Relaxed structures from a DFT study of these cases:
- an inhibitor layer of 1-hexene (bound by BuCHCH2 + H* → C6H13*) on amorphous SiO2 with 4.1 OH per nm²
- a full inhibitor layer of 1-hexene (bound by BuCHCH2 + H* → C6H13*) on amorphous SiO2 with 4.1 OH per nm²

They can include metastable forms and reference structures, such as a clean host or a free molecule. Learned potentials proposed many of the starting structures, and made any amorphous part.

A slab (H12O60Si29), relaxed in r2SCAN+rVV10 with the first 34 atoms held:
101
Lattice="12.0481 0 0 -0.1842 12.0409 0 0 0 30" pbc="T T F"
H 6.495 8.504 6
H 1.397 2.37 6.221
H 5.891 4.253 6.189
H 11.44 11.547 6.235
O 0.269 11.591 6.618
O 0.771 2.226 6.933
O 8.161 3.645 7.092
H 10.633 4.226 7.212
Si 6.606 3.958 7.436
Si 6.571 8.685 7.449
Si 0.771 0.764 7.654
O 7.192 10.182 7.744
H 2.94 4.14 7.884
Si 9.444 3.98 8.027
O 5.941 2.668 8.148
O 7.549 7.546 8.092
O 5.076 8.57 8.086
O 2.237 0.405 8.21
O 6.488 5.182 8.481
O 9.145 0.083 8.704
O 11.695 0.874 8.784
O 9.067 5.368 8.81
O 3.884 10.753 8.875
O 9.703 2.679 8.951
Si 7.654 6.183 8.968
Si 7.948 10.878 9.001
Si 3.326 0.06 9.346
Si 10.2 1.178 9.301
Si 4.285 9.267 9.312
O 8.806 9.659 9.647
O 2.968 8.441 9.835
O 6.863 11.426 10.101
O 5.329 9.28 10.562
O 2.308 11.819 10.685
Si 3.017 4.295 9.33
O 3.013 5.892 9.457
O 4.471 1.165 9.661
Si 5.367 2.515 9.67
O 4.386 3.748 9.988
O 1.809 3.596 10.158
O 7.321 6.419 10.536
Si 2.854 7.019 10.57
O 6.529 2.624 10.811
O 10.352 1.095 10.902
Si 9.197 9.472 11.214
O 1.41 6.783 11.278
O 11.729 3.278 11.548
O 10.684 9.994 11.498
O 4.137 7.027 11.575
Si 1.297 3.309 11.67
O 9.001 7.959 11.714
Si 7.108 11.491 11.705
O 9.042 3.182 11.774
Si 10.451 2.365 11.912
Si 4.961 8.401 11.91
O 7.966 0.862 12.034
Si 7.61 2.435 12.011
Si 7.655 7.082 11.966
Si 2.011 0.281 12.142
O 8.182 10.363 12.103
O 1.947 1.914 12.218
O 0.335 11.781 12.373
O 6.408 7.999 12.49
O 1.688 4.568 12.651
Si 1.18 6.119 12.744
O 5.866 11.32 12.726
O 3.963 9.255 12.846
Si 11.431 10.568 12.808
O 7.939 6.049 13.169
O 11.715 6.143 13.347
O 2.766 11.622 13.268
O 10.725 1.83 13.403
O 0.235 9.308 13.355
O 7.137 2.756 13.525
O 1.968 7.166 13.719
O 10.373 11.212 13.883
Si 3.372 10.276 13.955
Si 1.177 8.451 14.365
Si 5.956 11.275 14.378
Si 10.312 0.694 14.468
H 8.018 10.41 14.495
Si 8.235 6.457 14.729
O 8.755 0.93 14.809
Si 11.195 6.609 14.834
O 9.701 7.183 14.753
Si 7.393 1.847 14.876
O 2.284 9.498 14.883
O 7.136 10.257 14.856
O 4.576 10.673 14.936
O 6.235 0.725 14.95
H 7.025 8.333 15.132
O 7.109 7.397 15.367
O 0.15 7.76 15.42
O 8.348 5.105 15.627
O 11.272 0.946 15.746
O 11.109 5.324 15.838
H 9.253 4.927 15.931
H 11.857 4.736 15.958
H 7.544 3.695 16.07
O 7.322 2.75 16.186
H 11.291 0.303 16.456

A slab (C24H60O60Si29), relaxed in r2SCAN+rVV10 with the first 34 atoms held:
173
Lattice="12.0481 0 0 -0.1842 12.0409 0 0 0 30" pbc="T T F"
H 6.495 8.504 6
H 1.397 2.37 6.221
H 5.891 4.253 6.189
H 11.44 11.547 6.235
O 0.269 11.591 6.618
O 0.771 2.226 6.933
O 8.161 3.645 7.092
H 10.633 4.226 7.212
Si 6.606 3.958 7.436
Si 6.571 8.685 7.449
Si 0.771 0.764 7.654
O 7.192 10.182 7.744
H 2.94 4.14 7.884
Si 9.444 3.98 8.027
O 5.941 2.668 8.148
O 7.549 7.546 8.092
O 5.076 8.57 8.086
O 2.237 0.405 8.21
O 6.488 5.182 8.481
O 9.145 0.083 8.704
O 11.695 0.874 8.784
O 9.067 5.368 8.81
O 3.884 10.753 8.875
O 9.703 2.679 8.951
Si 7.654 6.183 8.968
Si 7.948 10.878 9.001
Si 3.326 0.06 9.346
Si 10.2 1.178 9.301
Si 4.285 9.267 9.312
O 8.806 9.659 9.647
O 2.968 8.441 9.835
O 6.863 11.426 10.101
O 5.329 9.28 10.562
O 2.308 11.819 10.685
Si 3.021 4.293 9.33
O 3.036 5.89 9.456
O 4.471 1.161 9.658
Si 5.366 2.509 9.664
O 4.387 3.741 9.992
O 1.81 3.599 10.156
O 7.296 6.461 10.515
Si 2.866 7.018 10.566
O 6.537 2.603 10.789
O 10.352 1.102 10.903
Si 9.181 9.457 11.217
O 1.422 6.783 11.265
O 11.729 3.289 11.546
O 10.665 9.989 11.495
O 4.141 7.035 11.581
Si 1.296 3.313 11.669
O 8.996 7.949 11.74
Si 7.099 11.491 11.706
O 9.034 3.172 11.758
Si 10.451 2.374 11.918
Si 4.975 8.404 11.919
Si 7.605 2.431 11.998
Si 7.653 7.06 11.967
Si 1.994 0.281 12.135
O 7.962 0.855 12.063
O 8.151 10.338 12.105
O 1.944 1.915 12.217
O 0.314 11.792 12.355
O 6.41 7.972 12.521
O 1.71 4.572 12.644
Si 1.185 6.118 12.727
O 5.846 11.321 12.716
Si 11.392 10.597 12.802
O 3.988 9.252 12.876
O 7.925 5.907 13.041
O 11.716 6.149 13.298
O 2.734 11.61 13.267
O 10.743 1.836 13.401
O 0.204 9.351 13.381
O 7.064 2.78 13.481
O 1.949 7.183 13.712
O 10.309 11.25 13.839
H 5.179 6.254 14.023
Si 3.366 10.281 13.963
H 7.857 10.142 14.253
H 5.638 4.578 14.381
Si 1.143 8.461 14.358
Si 5.953 11.307 14.37
Si 10.292 0.721 14.473
O 9.164 4.266 14.607
Si 8.495 5.749 14.555
C 5.219 5.492 14.802
Si 11.262 6.494 14.841
O 9.696 6.844 14.807
O 6.231 0.767 14.924
O 8.768 1.094 14.862
Si 7.366 1.927 14.851
O 2.274 9.489 14.887
O 7.158 10.361 14.879
O 4.553 10.735 14.944
H 4.196 5.277 15.117
H 9.928 4.181 15.196
O 0.109 7.755 15.405
O 7.42 6.109 15.678
H 5.672 8.069 15.749
O 11.266 0.835 15.759
O 11.494 5.185 15.771
H 2.09 5.343 15.764
H -0.167 10.967 15.787
H 1.621 3.637 15.914
C 6.031 5.97 15.987
O 7.163 2.915 16.101
H 3.437 7.187 16.274
C 1.677 4.593 16.441
C 5.575 7.314 16.538
C 11.584 11.747 16.501
H 1.657 0.637 16.575
H 9.616 10.948 16.75
H 5.97 5.218 16.784
C 0.303 5.011 16.919
H 4.796 3.04 16.952
C 4.158 7.301 17.092
H 5.099 1.327 17.193
H 3.973 9.435 17.24
C 0.95 0.159 17.256
H 11.781 2.998 17.326
H 9.612 4.099 17.31
H 2.364 4.493 17.284
H 6.276 7.603 17.329
H 0.37 5.975 17.438
C 10.477 11.196 17.386
H 7.426 0.507 17.457
C 6.823 2.586 17.458
H 11.41 9.265 17.515
C 5.326 2.323 17.588
H 1.672 8.512 17.589
H 4.025 6.424 17.742
H 1.263 11.346 17.717
H 8.735 1.653 17.793
C 11.709 3.971 17.823
C 3.819 8.56 17.881
H 0.683 0.874 18.038
C 7.679 1.441 17.967
H 7.07 3.491 18.025
H 10.234 6.394 18.029
H 9.059 8.837 18.022
H 10.151 11.998 18.056
C 10.251 4.244 18.188
C 10.886 9.961 18.179
H 7.875 5.708 18.282
C 2.392 8.552 18.409
H 2.751 2.577 18.458
H 0.27 3.913 18.734
H 4.525 8.659 18.714
C 9.976 5.627 18.767
C 9.702 9.237 18.815
H 3.278 0.968 18.888
H 9.93 3.485 18.911
H 7.529 1.297 19.039
C 4.823 2.449 19.023
H 2.211 7.682 19.048
H 2.172 9.443 19.001
H 11.6 10.242 18.961
C 3.368 2.022 19.172
C 8.515 5.797 19.162
H 8.385 10.922 19.212
H 4.94 3.488 19.358
H 10.081 8.373 19.368
H 10.627 5.799 19.633
H 8.328 6.775 19.61
H 5.439 1.841 19.696
C 8.874 10.109 19.75
H 8.212 5.034 19.884
H 8.092 9.527 20.242
H 9.499 10.554 20.53
C 2.831 2.223 20.582
H 1.794 1.892 20.669
H 2.87 3.276 20.872
H 3.421 1.664 21.312
